Relaxed point defects in HgCdOSe (Pca21)

Each is one defect in a periodic cell, named by the atoms that it adds and removes. Nearby atoms may have rearranged, and its site needn't be the most stable one. Unless it was free, the lattice is the bulk crystal's, which may come from another functional.

Se in place of one Hg atom (Cd16Hg15O16Se17, charge +2), loosely relaxed in r2SCAN:
64
Lattice="-6.7013 -7.9675 6.4333 6.7013 -7.9675 6.4333 -6.7013 7.9675 6.4333" pbc="T T T"
O 0.615 -3.334 2.848
O -2.739 3.245 2.875
Hg -0.338 -1.299 3.016
Cd -0.8 -4.693 3.913
Cd 2.51 -3.416 3.954
Se -0.387 -1.295 5.76
Se 3.06 -6.669 5.855
Se -4.141 -6.61 5.942
Se -3.894 1.314 6.006
O -0.649 -4.81 6.1
O -3.907 -3.173 6.07
Hg -2.99 -1.075 6.375
Hg -6.652 0.912 6.387
Hg 0.472 -6.821 6.465
Se -6.55 -6.556 6.479
Cd -2.543 -4.535 7.142
Cd 0.725 -3.362 7.137
Cd -5.805 4.269 7.13
Cd -5.752 -3.086 7.228
Se -6.333 -6.684 8.859
Se -2.988 -9.288 9.113
Se 3.724 -9.207 9.132
Se -2.815 -1.345 9.11
Se -6.199 1.283 9.086
Se 0.437 -6.65 9.159
O 0.592 -11.165 9.268
O -2.776 -4.759 9.309
O 0.573 -3.21 9.31
O -9.478 3.209 9.33
O -2.737 3.234 9.317
O -6.072 -3.169 9.37
Hg -3.518 1.098 9.54
Hg -0.264 -9.085 9.556
Hg -3.288 -6.854 9.646
Hg 3.084 -6.792 9.769
Hg -6.911 -1.069 9.791
Hg -0.206 -1.12 9.886
Cd -0.782 -12.545 10.287
Cd 2.523 -11.296 10.33
Cd -7.537 -4.491 10.33
Cd 2.503 -3.366 10.337
Cd -0.818 -4.565 10.375
Cd -4.122 -3.322 10.39
Se -0.635 -9.459 12.275
Se -3.859 -6.617 12.309
Se -7.302 -1.197 12.443
O -0.62 -4.928 12.523
O -7.253 -4.731 12.479
O -10.608 -3.264 12.505
Se -0.231 -1.473 12.533
O -3.991 -11.178 12.565
O -3.9 -3.153 12.551
O -0.349 -12.773 12.674
Hg -6.539 -6.835 12.809
Hg -2.842 -1.127 12.844
Hg -3.313 -9.046 12.929
Hg -10.013 -1.127 12.857
Cd -5.874 -3.284 13.501
Cd -2.602 -12.533 13.583
Cd -9.176 -4.599 13.556
Cd -2.53 -4.583 13.566
Se -2.895 -9.239 15.627
Se -6.306 -6.686 15.559
Hg -3.605 -6.81 15.89

Se in place of one Cd atom (Cd15Hg16O16Se17, charge +2), loosely relaxed in r2SCAN:
64
Lattice="-6.7013 -7.9675 6.4333 6.7013 -7.9675 6.4333 -6.7013 7.9675 6.4333" pbc="T T T"
O 0.557 -3.233 2.902
O -2.835 3.226 2.927
Se -2.835 -1.215 2.951
Hg -0.001 -1.097 3.095
Cd -0.945 -4.468 3.97
Cd 2.499 -3.458 3.971
Se 3.21 -6.675 5.782
O -4.782 -3.447 5.79
Se -3.667 -6.471 5.852
Se -0.161 -1.264 5.883
Se -4.012 1.538 5.955
O -0.54 -4.754 6.086
O 2.737 -3.27 6.14
Hg 0.613 -6.764 6.212
Hg -2.529 -0.463 6.224
Hg -6.076 -7.312 6.389
Se -6.177 -3.202 6.678
Hg -6.596 0.891 6.697
Cd 0.812 -3.412 7.234
Cd -5.772 4.511 7.168
Cd -2.138 -5.061 7.499
Se -3.022 -1.386 8.789
Se -6.395 -6.588 8.962
Se 0.322 -6.602 8.984
O 0.394 -11.151 9.079
Hg -0.517 -9.055 9.05
Se -9.426 -1.339 9.14
Se -3.192 -9.231 9.162
Se -6.305 1.277 9.329
O -9.533 3.246 9.313
O -2.826 3.175 9.293
O 0.558 -3.24 9.375
Hg -3.51 1.046 9.439
O -2.669 -4.8 9.534
Hg -0.515 -1.229 9.633
Hg 2.887 -6.789 9.676
O -6.125 -3.254 9.731
Hg -6.63 -1.205 9.741
Hg -3.85 -6.773 9.816
Cd 2.346 -11.243 10.022
Cd -7.631 -4.632 10.438
Cd -4.08 -3.346 10.389
Cd 2.518 -3.242 10.356
Cd -0.7 -4.663 10.554
Se -0.557 -9.264 11.953
Se -0.539 -1.542 12.343
O -0.621 -12.312 12.457
Se -3.679 -6.661 12.474
O -10.591 -3.058 12.529
Se -7.14 -1.188 12.539
O -7.33 -4.873 12.59
O -3.855 -3.164 12.579
O -0.488 -4.905 12.696
Hg -9.834 -0.974 12.826
Hg -3.258 -9.154 12.921
Hg -6.285 -6.796 13.204
Hg -3.122 -1.085 13.162
Cd -5.876 -3.408 13.343
Cd -9.235 -4.47 13.564
Cd -2.435 -4.502 13.588
Cd -2.583 -12.599 13.659
Hg -3.334 -6.885 15.95
Se -6.166 -6.804 15.866
Cd -7.523 -4.653 16.598

Hg in place of one O atom (Cd16Hg17O15Se16, charge +2), loosely relaxed in r2SCAN:
64
Lattice="-6.7013 -7.9675 6.4333 6.7013 -7.9675 6.4333 -6.7013 7.9675 6.4333" pbc="T T T"
O 0.582 -3.063 2.902
Se -2.681 -1.251 2.858
O -2.864 3.141 2.853
Hg 0.13 -0.933 3.17
Cd -0.867 -4.395 3.938
Cd 2.465 -3.468 3.982
Cd -4.154 4.523 4.006
Se -3.63 1.323 5.802
O -3.763 -3.204 5.903
Se -0.208 -1.341 5.933
Se 2.882 -6.658 6.019
Se -3.76 -6.687 6.055
O -0.549 -4.783 6.07
Hg -2.852 -1.121 6.096
Hg 0.125 -6.915 6.211
Hg -6.473 -6.878 6.368
Hg -6.253 1.138 6.391
Cd -5.762 -3.277 6.672
Cd -2.479 -4.548 7.125
Cd 0.902 -3.514 7.168
Cd -5.88 4.632 7.165
Se -2.975 -1.38 8.921
Se 0.27 -6.768 8.971
Se -3.02 -9.321 9.145
Se -6.206 -6.446 9.116
Se -6.024 1.671 9.1
O 0.566 -11.193 9.257
O -2.657 -4.76 9.308
O 0.658 -3.296 9.322
O -9.436 3.147 9.316
Hg 2.808 -6.934 9.439
Hg -6.377 -2.953 9.441
Hg -7.648 -0.176 9.437
O -2.822 3.134 9.429
Hg -3.476 -6.833 9.608
Hg -0.373 -1.316 9.633
Hg -0.388 -9.169 9.703
Hg -3.416 0.952 9.84
Cd 2.563 -11.283 10.135
Cd -0.849 -12.528 10.32
Cd -0.688 -4.725 10.361
Cd -3.689 -3.312 10.568
Cd -7.994 -5.309 10.702
Se -7.145 -1.382 12.068
Se -3.782 -6.606 12.321
Se -0.473 -1.332 12.347
Se -0.526 -9.171 12.409
O -0.54 -12.728 12.485
O -0.509 -4.769 12.521
O -3.861 -11.198 12.562
O -10.623 -3.243 12.587
Hg -3.342 -9.069 12.736
O -7.352 -4.813 12.695
O -3.871 -3.221 12.685
Hg -9.731 -1.173 12.853
Hg -6.374 -6.861 13.074
Hg -3.076 -1.088 13.08
Cd -5.915 -3.337 13.497
Cd -2.416 -12.553 13.605
Cd -2.415 -4.679 13.605
Cd -9.301 -4.617 13.727
Se -3.122 -9.255 15.534
Se -6.425 -6.778 15.727
Hg -3.83 -6.763 16.229

Hg in place of one Se atom (Cd16Hg17O16Se15, charge +2), loosely relaxed in r2SCAN:
64
Lattice="-6.7013 -7.9675 6.4333 6.7013 -7.9675 6.4333 -6.7013 7.9675 6.4333" pbc="T T T"
O 0.623 -3.345 2.872
Hg -0.728 -1.638 3.286
Cd -0.767 -4.827 3.909
Cd 2.526 -3.388 3.976
Se 2.907 -6.592 5.91
Se -0.447 -1.269 5.929
Se -3.826 1.353 5.93
Se -3.907 -6.619 6.029
O -0.555 -4.77 6.086
O -3.904 -3.163 6.08
Hg 0.245 -6.879 6.446
Hg -3.157 -1.061 6.442
Hg -6.545 1.086 6.374
Cd -2.491 -4.542 7.089
Cd 0.824 -3.374 7.13
Cd -5.84 -3.338 7.098
Cd -5.802 4.514 7.13
Se -2.927 -9.316 9.104
Se 3.576 -9.15 9.061
Se -2.84 -1.343 9.149
Se -6.14 1.254 9.064
Se 0.394 -6.657 9.155
O 0.616 -11.182 9.311
Hg -6.233 -6.812 9.33
O -2.73 -4.758 9.283
O -9.408 -4.691 9.297
O -6.08 -3.298 9.284
O 0.598 -3.184 9.303
O -9.428 3.22 9.326
O -2.753 3.241 9.326
Hg -3.082 -6.872 9.541
Hg -6.862 -1.136 9.634
Hg -3.461 1.11 9.632
Hg -0.179 -9.108 9.673
Hg 3.063 -6.714 9.694
Hg -0.182 -1.084 9.676
Cd -0.813 -12.533 10.342
Cd 2.538 -3.298 10.322
Cd 2.553 -11.353 10.352
Cd -0.8 -4.51 10.38
Cd -7.608 -4.344 10.441
Cd -4.155 -3.406 10.354
Se -3.854 -6.578 12.212
Se -7.173 -1.321 12.332
Se -0.534 -9.32 12.354
Se -0.464 -1.343 12.441
O -0.549 -12.752 12.549
O -0.591 -4.755 12.541
O -7.28 -4.723 12.535
O -10.602 -3.199 12.495
O -3.915 -3.196 12.521
O -3.933 -11.113 12.56
Hg 0.045 -14.835 12.67
Hg -3.2 -1.082 12.71
Hg -9.861 -1.086 12.802
Hg -3.238 -8.975 12.877
Hg -6.499 -6.813 12.871
Cd -2.515 -12.486 13.55
Cd -9.219 -4.571 13.586
Cd -2.545 -4.628 13.572
Cd -5.852 -3.339 13.568
Se -2.854 -9.231 15.569
Se -6.224 -6.633 15.564
Hg -3.56 -6.834 16.161

Cd in place of one O atom (Cd17Hg16O15Se16, charge +2), loosely relaxed in r2SCAN:
64
Lattice="-6.7013 -7.9675 6.4333 6.7013 -7.9675 6.4333 -6.7013 7.9675 6.4333" pbc="T T T"
Se -2.685 -1.326 2.731
O 0.637 -2.965 2.901
O -2.853 3.109 2.87
Hg 0.157 -0.845 3.14
Cd -0.867 -4.239 3.909
Cd 2.506 -3.433 3.993
Se -3.661 1.303 5.77
Se -0.36 -1.374 5.87
Se -3.751 -6.76 6.033
Se 2.952 -6.763 6.022
O -0.533 -4.763 6.017
O -3.896 -3.243 6.05
Hg 0.236 -6.866 6.153
Hg -3.026 -1.144 6.284
Hg -6.41 1.163 6.273
Hg -6.501 -6.831 6.395
Cd -2.463 -4.61 7.073
Cd 0.883 -3.418 7.134
Cd -5.762 -3.343 7.222
Cd -5.868 4.597 7.18
Se 0.272 -6.67 8.951
Se -2.943 -1.387 9.045
Se -5.885 1.881 9.021
Se -2.92 -9.352 9.146
O 0.629 -11.184 9.239
Se -6.151 -6.357 9.163
O -2.747 -4.775 9.262
O 0.672 -3.28 9.311
Hg -7.733 0.288 9.349
O -9.427 3.205 9.285
Hg 2.807 -7.03 9.39
O -2.736 3.155 9.473
Hg -0.248 -9.12 9.558
Hg -3.371 -6.892 9.638
Cd -6.962 -2.625 9.705
Hg -0.339 -1.295 9.716
Hg -3.312 0.988 9.825
Cd -4.261 -3.47 10.221
Cd 2.565 -11.25 10.283
Cd -0.828 -4.587 10.328
Cd -0.759 -12.459 10.393
Cd 2.492 -3.581 10.465
Cd -8.059 -5.49 10.757
Se -7.102 -1.393 12.161
Se -0.301 -9.25 12.327
Se -3.722 -6.734 12.368
O -3.939 -3.325 12.407
Se -0.413 -1.304 12.399
O -0.541 -4.741 12.487
O -0.482 -12.677 12.557
O -3.84 -11.236 12.583
O -10.602 -3.309 12.595
O -7.329 -4.893 12.706
Hg -3.014 -9.162 12.773
Hg -9.752 -1.239 12.841
Hg -3.123 -1.278 12.898
Hg -6.315 -6.971 13.019
Cd -2.503 -4.635 13.536
Cd -5.868 -3.431 13.487
Cd -2.415 -12.61 13.614
Cd -9.262 -4.679 13.749
Se -2.874 -9.367 15.594
Se -6.387 -6.773 15.685
Hg -3.88 -6.673 16.255

Cd in place of one Se atom (Cd17Hg16O16Se15, charge +2), loosely relaxed in r2SCAN:
64
Lattice="-6.7013 -7.9675 6.4333 6.7013 -7.9675 6.4333 -6.7013 7.9675 6.4333" pbc="T T T"
O 0.605 -3.31 2.878
Hg -0.643 -1.5 3.301
Cd -0.773 -4.787 3.9
Cd 2.513 -3.389 3.971
Se 2.906 -6.599 5.917
Se -3.83 1.359 5.914
Se -3.908 -6.615 6.039
Se -0.461 -1.263 5.96
O -0.554 -4.768 6.079
O -3.906 -3.162 6.078
Hg 0.24 -6.882 6.426
Hg -3.183 -1.054 6.432
Hg -6.535 1.09 6.393
Cd -2.485 -4.532 7.086
Cd 0.829 -3.384 7.129
Cd -5.843 -3.339 7.094
Cd -5.823 4.534 7.14
Se -2.919 -9.322 9.11
Se 3.607 -9.181 9.063
Se 0.385 -6.657 9.144
Se -2.864 -1.334 9.142
Se -6.154 1.252 9.085
O 0.613 -11.183 9.314
Cd -6.11 -6.85 9.314
O -2.719 -4.755 9.283
O -9.419 -4.703 9.295
O -6.08 -3.323 9.283
O 0.602 -3.19 9.301
O -9.437 3.207 9.324
O -2.76 3.242 9.325
Hg -3.051 -6.873 9.52
Hg -6.862 -1.155 9.631
Hg -3.475 1.115 9.638
Hg -0.158 -9.105 9.684
Hg 3.059 -6.74 9.668
Hg -0.205 -1.097 9.652
Cd -0.821 -12.532 10.342
Cd 2.553 -11.359 10.35
Cd 2.54 -3.304 10.328
Cd -0.79 -4.51 10.39
Cd -7.598 -4.41 10.424
Cd -4.153 -3.409 10.355
Se -3.873 -6.58 12.192
Se -7.18 -1.323 12.326
Se -0.536 -9.313 12.358
Se -0.464 -1.345 12.415
O -0.555 -12.75 12.548
O -7.287 -4.722 12.536
O -10.618 -3.196 12.503
O -3.921 -3.198 12.522
O -3.935 -11.111 12.553
O -0.598 -4.754 12.55
Hg 0.037 -14.836 12.705
Hg -3.19 -1.087 12.719
Hg -9.865 -1.088 12.803
Hg -3.242 -8.971 12.874
Hg -6.509 -6.807 12.901
Cd -2.52 -12.481 13.55
Cd -9.229 -4.567 13.584
Cd -2.556 -4.633 13.571
Cd -5.859 -3.333 13.569
Se -2.857 -9.236 15.563
Se -6.229 -6.638 15.584
Hg -3.557 -6.845 16.163

Cd in place of one Se atom (Cd17Hg16O16Se15, charge +4), loosely relaxed in r2SCAN:
64
Lattice="-6.7013 -7.9675 6.4333 6.7013 -7.9675 6.4333 -6.7013 7.9675 6.4333" pbc="T T T"
O 0.629 -3.301 2.832
Hg -0.862 -1.794 3.037
Cd -4.069 -3.384 4.029
Cd 2.511 -3.35 3.958
Se -0.419 -1.356 5.742
Se 2.93 -6.538 5.947
Se -3.824 1.315 5.972
Se -3.933 -6.683 6.099
O -0.483 -4.85 6.051
O -3.92 -3.194 6.185
Hg -6.543 1.096 6.326
Hg -3.028 -1.087 6.447
Hg 0.296 -6.991 6.464
Cd -2.368 -4.536 7.028
Cd 0.811 -3.392 7.114
Cd -5.916 -3.066 7.133
Cd -5.785 4.489 7.095
Cd -4.876 -5.691 8.277
Se -5.99 1.307 8.988
Se -2.653 -9.489 9.112
Se 3.471 -9.078 9.132
Se 0.461 -6.645 9.142
O -2.835 -4.911 9.224
O -5.854 -4.036 9.174
Se -2.869 -1.419 9.154
O -9.34 -4.55 9.333
O 0.57 -3.232 9.294
O 0.703 -11.212 9.381
O -9.38 3.242 9.35
O -2.772 3.192 9.391
Hg 0.122 -9.097 9.684
Hg -0.186 -1.152 9.692
Hg -7.409 -0.63 9.67
Hg -3.304 1.037 9.716
Hg 3.186 -6.568 9.769
Hg -2.841 -7.138 9.944
Cd -0.875 -4.555 10.31
Cd -7.378 3.092 10.313
Cd -0.851 -12.402 10.399
Cd -4.104 -3.404 10.431
Cd 2.474 -3.342 10.382
Cd -7.576 -4.164 10.528
Se -7.135 -1.442 12.212
Se -3.949 -6.494 12.272
Se -0.683 -9.273 12.355
O -0.588 -4.736 12.471
O -10.573 -3.215 12.518
Se -0.527 -1.351 12.458
Hg -0.28 -14.832 12.592
O -0.525 -12.716 12.597
O -3.943 -11.074 12.559
O -7.292 -4.76 12.589
O -3.917 -3.177 12.586
Hg -6.769 -6.894 12.732
Hg -3.296 -1.055 12.786
Hg -3.447 -8.929 12.909
Hg -9.786 -1.116 12.899
Cd -2.502 -12.38 13.586
Cd -9.253 -4.609 13.65
Cd -2.472 -4.568 13.583
Cd -5.835 -3.446 13.641
Se -6.493 -6.64 15.535
Se -3.175 -9.083 15.641
Hg -3.903 -6.586 15.965

Cd in place of one Se atom (Cd17Hg16O16Se15, charge -2), relaxed in r2SCAN:
64
Lattice="-6.7013 -7.9675 6.4333 6.7013 -7.9675 6.4333 -6.7013 7.9675 6.4333" pbc="T T T"
Se -2.708 -1.348 2.701
O 0.695 -3.428 2.781
O -2.83 3.214 2.883
Hg 0.493 -1.116 3.071
Cd -0.861 -4.523 3.875
Cd 2.521 -3.502 3.966
Se -0.565 -1.294 5.882
Se -3.796 1.31 5.93
Se -3.927 -6.702 5.98
Se 2.932 -6.726 5.994
O -0.578 -4.706 6.054
O -3.978 -3.222 6.061
O -4.021 4.765 6.055
Hg 0.267 -6.787 6.417
Hg -6.444 1.214 6.376
Hg -3.161 -1.13 6.557
Cd -2.551 -4.611 7.009
Cd -6.019 4.699 7.036
Cd -5.927 -3.399 7.054
Cd 0.76 -3.254 7.121
Hg -6.492 -6.733 7.186
Se -2.706 -9.498 9.07
Se -6.276 1.355 9.125
Se 0.504 -6.607 9.177
O -2.777 -4.872 9.222
O -6.194 -3.128 9.215
Se -3.023 -1.441 9.248
O 0.623 -11.207 9.339
O 0.517 -3.164 9.292
O -9.488 3.186 9.272
Hg -2.862 -7.023 9.392
O -2.751 3.127 9.375
Hg -6.928 -1.057 9.487
Hg 3.318 -6.916 9.63
Hg -0.361 -1.043 9.623
Hg -0.02 -9.083 9.705
Hg -3.647 1.053 9.729
Cd -5.868 -6.455 9.892
Cd 2.597 -11.257 10.305
Cd -0.868 -4.503 10.33
Cd -4.346 -3.619 10.341
Cd 2.441 -3.371 10.318
Cd -0.764 -12.661 10.358
Cd -7.647 -4.353 10.387
Se -3.914 -6.703 12.095
Se -7.112 -1.257 12.278
Se -0.38 -1.107 12.32
Se -0.464 -9.205 12.401
O -0.66 -12.717 12.517
O -3.986 -11.179 12.544
O -0.706 -4.723 12.49
O -4.017 -3.28 12.494
O -7.466 -4.597 12.591
Hg -6.809 -6.751 12.711
Hg -9.754 -1.155 12.723
Hg -3.167 -9.064 12.815
Hg -3.02 -1.258 12.87
Cd -2.661 -4.729 13.517
Cd -2.562 -12.549 13.564
Cd -5.944 -3.322 13.584
Cd -9.388 -4.547 13.653
Se -6.266 -6.644 15.389
Se -2.955 -9.277 15.544
Hg -3.665 -6.843 16.137

Cd in place of one Se atom (Cd17Hg16O16Se15, charge -4), relaxed in r2SCAN:
64
Lattice="-6.7013 -7.9675 6.4333 6.7013 -7.9675 6.4333 -6.7013 7.9675 6.4333" pbc="T T T"
O -2.883 3.353 2.89
Hg 0.315 -1.465 3.056
Hg -3.369 1.142 3.256
Cd -0.845 -4.641 3.938
Cd 2.672 -3.441 3.91
Se -3.824 -6.638 5.704
Se 2.981 -6.676 5.978
Se -0.457 -1.383 6.044
Se -3.791 1.332 6.01
O -0.536 -4.809 6.087
O -3.932 -3.219 6.096
Hg -6.453 1.108 6.398
Hg 0.348 -6.867 6.531
Hg -3.068 -1.129 6.492
Hg -6.316 -6.76 6.961
Cd -2.515 -4.668 7.063
Cd -5.852 -3.408 7.141
Cd 0.862 -3.429 7.138
Cd -5.937 4.619 7.064
Se 3.783 -9.322 9.132
Se -2.988 -9.201 9.222
Se 0.609 -6.717 9.247
O -2.583 -4.483 9.207
Se -3.031 -1.267 9.229
Se -6.334 1.241 9.158
O -5.894 4.245 9.226
Hg -4.311 -6.34 9.265
O -6.095 -3.231 9.324
O 0.591 -3.203 9.291
O -9.458 3.232 9.281
O 0.597 -11.198 9.363
O -2.642 3.14 9.354
Hg -0.338 -1.124 9.457
Cd -7.101 -6.876 9.623
Hg -6.912 -1.166 9.602
Hg -0.397 -9.123 9.663
Hg -3.674 1.172 9.665
Cd -0.764 -4.664 10.309
Cd -0.676 -12.735 10.363
Cd 2.541 -11.315 10.358
Cd -4.147 -3.46 10.367
Cd 2.45 -3.251 10.417
Cd -7.681 -4.302 10.452
Se -3.781 -6.658 12.214
Se -0.268 -1.218 12.218
Se -0.452 -9.299 12.419
Se -7.165 -1.274 12.369
O -0.584 -12.693 12.526
O -3.908 -11.198 12.522
Hg -6.554 -6.727 12.457
O -0.602 -4.784 12.504
O -3.921 -3.197 12.529
O -7.322 -4.515 12.607
O -10.634 -3.16 12.566
Hg -3.194 -9.072 12.758
Hg -2.854 -1.161 12.876
Hg -9.823 -1.026 12.99
Cd -2.556 -4.659 13.524
Cd -2.48 -12.543 13.601
Cd -9.236 -4.511 13.634
Cd -5.827 -3.252 13.631
Se -6.268 -6.682 15.284
Se -2.906 -9.314 15.517
Hg -3.618 -6.852 15.843

Cd in place of one Se atom (Cd17Hg16O16Se15, charge -3, atomic moments summing to 0.6 μB), relaxed in r2SCAN:
64
Lattice="-6.7013 -7.9675 6.4333 6.7013 -7.9675 6.4333 -6.7013 7.9675 6.4333" pbc="T T T"
O -2.826 3.312 2.876
Hg 0.213 -1.491 3.003
Cd -0.843 -4.65 3.924
Cd 2.651 -3.432 3.901
Se -3.7 -6.627 5.673
Se 2.946 -6.656 5.977
Se -0.452 -1.368 6.028
Se -3.772 1.339 6.002
O -0.518 -4.767 6.083
O -3.936 -3.214 6.09
Hg -6.418 1.124 6.377
Hg 0.291 -6.856 6.485
Hg -3.076 -1.128 6.463
Cd -5.936 4.62 7.026
Hg -6.081 -6.717 7.064
Cd -2.49 -4.615 7.061
Cd -5.863 -3.371 7.131
Cd 0.877 -3.387 7.152
Se 3.727 -9.332 9.132
Se -6.327 1.233 9.133
Se -3.029 -9.17 9.187
Se 0.571 -6.72 9.208
O -2.7 -4.609 9.216
Se -2.964 -1.265 9.206
O -9.456 3.233 9.25
O -5.908 4.263 9.202
Hg -4.311 -6.433 9.298
O -6.086 -3.232 9.314
O 0.567 -3.222 9.316
O 0.551 -11.207 9.385
Hg -6.948 -1.166 9.617
Hg -0.281 -1.11 9.565
Hg -0.425 -9.126 9.654
Cd -7.14 -6.914 9.739
Hg 3.277 -6.84 9.675
Hg -3.679 1.161 9.683
Cd -0.82 -4.693 10.274
Cd -0.681 -12.767 10.417
Cd 2.515 -11.35 10.352
Cd -4.145 -3.381 10.368
Cd 2.464 -3.317 10.388
Cd -7.655 -4.281 10.478
Se -3.842 -6.621 12.124
Se -0.239 -1.106 12.315
Se -0.474 -9.282 12.404
Se -7.152 -1.295 12.374
O -3.902 -11.166 12.511
O -0.613 -4.774 12.468
O -10.625 -3.184 12.54
O -3.913 -3.167 12.529
O -0.54 -12.781 12.592
Hg -6.612 -6.744 12.594
O -7.304 -4.538 12.629
Hg -3.199 -9.024 12.702
Hg -9.833 -1.058 12.937
Hg -2.857 -1.127 12.878
Cd -2.558 -4.646 13.493
Cd -2.485 -12.528 13.572
Cd -9.226 -4.506 13.659
Cd -5.805 -3.262 13.658
Se -6.22 -6.685 15.339
Se -2.923 -9.344 15.47
Hg -3.538 -6.867 15.82
O -9.338 -4.822 15.811
